Relaxed structures: P21/c LaTaO4(001) on P63/m Si3N4(10-10)

1 cell of LaTaO4(001) on 2 of Si3N4(10-10), with [010] along [0001]; the film is strained by +4.4% and −0.3% in the plane and −1.4% along its normal. The learned potential PET-MAD placed the film on the substrate, for up to three pairs of terminations. DFT then relaxed up to 6 Å on each side of the interface, with the rest of the substrate held and the rest of the film rigid, and the same atoms of each slab alone.

The interface (10 La, 48 N, 40 O, 36 Si and 10 Ta atoms), relaxed in r2SCAN+rVV10:
144
Lattice="5.8054 0 0 0 7.5971 0 0 0 51.2" pbc="T T F"
N 2.179 3.792 6.852
N 5.082 3.792 6.852
N 2.175 6.566 6.97
N 5.078 6.566 6.97
Si 0.724 7.366 7.031
Si 3.627 7.366 7.031
N 0.725 1.39 7.153
N 3.628 1.39 7.153
Si 2.177 2.332 7.558
Si 5.08 2.332 7.558
Si 2.178 5.009 7.925
Si 5.08 5.009 7.925
N 0.726 5.274 8.88
N 3.629 5.274 8.88
N 2.177 2.349 9.314
N 5.08 2.349 9.314
Si 0.726 2.409 10.257
Si 3.629 2.409 10.257
Si 0.724 5.399 10.617
Si 3.627 5.399 10.617
N 2.175 6.233 11.059
N 5.078 6.233 11.059
N 0.725 1.015 11.275
N 3.628 1.015 11.275
N 0.725 3.803 11.281
N 3.628 3.803 11.281
Si 2.177 0.215 11.768
Si 5.08 0.215 11.768
Si 0.726 3.583 13.004
Si 3.628 3.583 13.004
N 2.177 0 13.482
N 5.08 0 13.482
N 2.177 2.776 13.503
N 5.08 2.776 13.503
N 0.726 5.169 13.704
N 3.628 5.169 13.704
Si 2.177 6.005 14.153
Si 5.08 6.005 14.153
Si 2.177 1.377 14.526
Si 5.08 1.377 14.526
N 0.726 1.406 15.475
N 3.628 1.406 15.475
N 2.177 6.191 15.876
N 5.08 6.191 15.876
Si 0.726 6.22 16.825
Si 3.628 6.22 16.825
Si 0.726 1.592 17.198
Si 3.628 1.592 17.198
N 2.177 2.428 17.647
N 5.08 2.428 17.647
N 0.726 4.821 17.848
N 3.628 4.821 17.848
N 0.726 0 17.869
N 3.628 0 17.869
Si 2.177 4.014 18.347
Si 5.08 4.014 18.347
Si 0.726 7.382 19.583
Si 3.628 7.382 19.583
N 2.177 3.815 20.068
N 5.081 3.816 20.069
N 2.177 6.582 20.093
N 5.079 6.582 20.099
N 0.728 1.386 20.23
N 3.629 1.386 20.226
Si 2.18 2.205 20.692
Si 5.08 2.206 20.695
Si 2.177 5.189 21.13
Si 5.078 5.187 21.138
N 0.729 5.235 22.092
N 3.622 5.224 22.096
N 2.184 2.309 22.413
N 5.079 2.316 22.409
Si 0.734 2.388 23.342
Si 3.627 2.394 23.367
Si 0.751 5.242 23.849
Si 3.611 5.223 23.857
N 0.688 0.937 24.361
N 3.641 0.927 24.364
N 0.752 3.667 24.431
N 2.181 6.13 24.371
N 5.079 6.05 24.36
N 3.664 3.659 24.466
Si 5.068 0.091 24.786
Si 2.164 0.177 24.872
La 5.21 3.069 26.244
O 5.056 0.113 26.489
O 2.122 0.427 26.515
O 0.575 5.106 27.128
O 3.817 4.772 27.285
Ta 4.937 6.199 27.665
Ta 2.381 1.038 28.297
O 0.967 2.384 28.296
O 3.782 2.196 28.474
O 3.287 6.901 28.651
La 2.075 4.66 28.863
O 0.025 6.26 29.395
O 1.788 0.817 30.158
La 5.375 2.021 30.429
O 3.891 4.458 30.651
O 0.733 4.013 30.934
Ta 5.288 5.619 31.251
O 4.24 7.253 31.386
O 1.323 6.338 31.905
Ta 2.389 0.385 31.979
O 3.628 1.977 32.193
O 0.927 1.531 32.488
La 2.456 3.975 32.768
O 4.705 5.213 33.114
O 2.82 0 33.877
La 5.066 1.244 34.222
O 0.788 3.681 34.502
O 3.896 3.239 34.796
Ta 5.134 4.832 35.007
O 0.396 6.475 35.085
O 3.302 5.569 35.679
Ta 2.233 7.211 35.749
O 0.995 1.207 35.963
O 3.696 0.758 36.259
La 2.164 3.203 36.539
O 5.723 4.447 36.886
O 1.799 6.829 37.648
La 5.362 0.467 37.991
O 3.833 2.911 38.272
O 0.727 2.468 38.564
Ta 5.293 4.059 38.776
O 4.224 5.701 38.856
O 1.377 4.783 39.413
Ta 2.39 6.455 39.449
O 3.604 0.44 39.714
O 0.918 7.508 40.055
La 2.508 2.493 40.289
O 4.759 3.664 40.638
O 2.957 5.968 41.361
La 5.108 7.344 41.878
O 0.813 2.065 42.015
O 3.841 1.724 42.32
Ta 5.192 3.232 42.705
O 0.476 4.847 42.655
Ta 2.311 5.699 43.073
O 3.24 4.03 43.413
O 1.049 7.202 43.431
O 3.546 6.876 43.831
La 2.126 1.557 43.93
O 5.751 2.646 44.36

The strained slab of P21/c LaTaO4(001) alone (10 La, 40 O and 10 Ta atoms), relaxed in r2SCAN+rVV10:
60
Lattice="5.8054 0 0 0 7.5971 0 0 0 32" pbc="T T F"
O 2.879 1.783 7.021
La 5.005 2.906 7.46
O 0.634 5.162 7.559
O 3.933 4.86 7.93
O 0.343 0.424 7.965
Ta 5.205 6.355 8.303
Ta 2.281 1.214 8.674
O 3.372 7.197 8.744
O 0.933 2.719 9.059
O 3.682 2.396 9.383
La 2.188 4.704 9.508
O 0.041 6.092 10.017
O 1.846 0.773 10.736
La 5.397 1.958 11.092
O 3.814 4.548 11.319
O 0.693 4.011 11.657
Ta 5.291 5.593 11.932
O 4.279 7.269 11.978
O 1.318 6.347 12.527
Ta 2.384 0.394 12.6
O 3.623 1.986 12.815
O 0.922 1.54 13.11
La 2.451 3.984 13.389
O 4.7 5.223 13.735
O 2.815 0.009 14.498
La 5.061 1.253 14.843
O 0.783 3.69 15.123
O 3.891 3.248 15.417
Ta 5.13 4.84 15.628
O 0.391 6.484 15.707
O 3.297 5.578 16.3
Ta 2.228 7.22 16.37
O 0.99 1.216 16.585
O 3.691 0.767 16.88
La 2.159 3.212 17.16
O 5.718 4.456 17.507
O 1.794 6.838 18.269
La 5.357 0.476 18.613
O 3.828 2.92 18.893
O 0.722 2.477 19.185
Ta 5.288 4.069 19.397
O 4.219 5.71 19.477
O 1.372 4.792 20.034
Ta 2.385 6.465 20.07
O 3.599 0.449 20.336
O 0.913 7.517 20.676
La 2.503 2.502 20.91
O 4.754 3.673 21.259
O 2.952 5.977 21.982
La 5.104 7.353 22.5
O 0.808 2.074 22.636
O 3.836 1.733 22.942
Ta 5.187 3.241 23.326
O 0.471 4.856 23.276
Ta 2.306 5.708 23.695
O 3.235 4.039 24.034
O 1.044 7.211 24.053
O 3.541 6.885 24.453
La 2.121 1.566 24.552
O 5.746 2.655 24.982
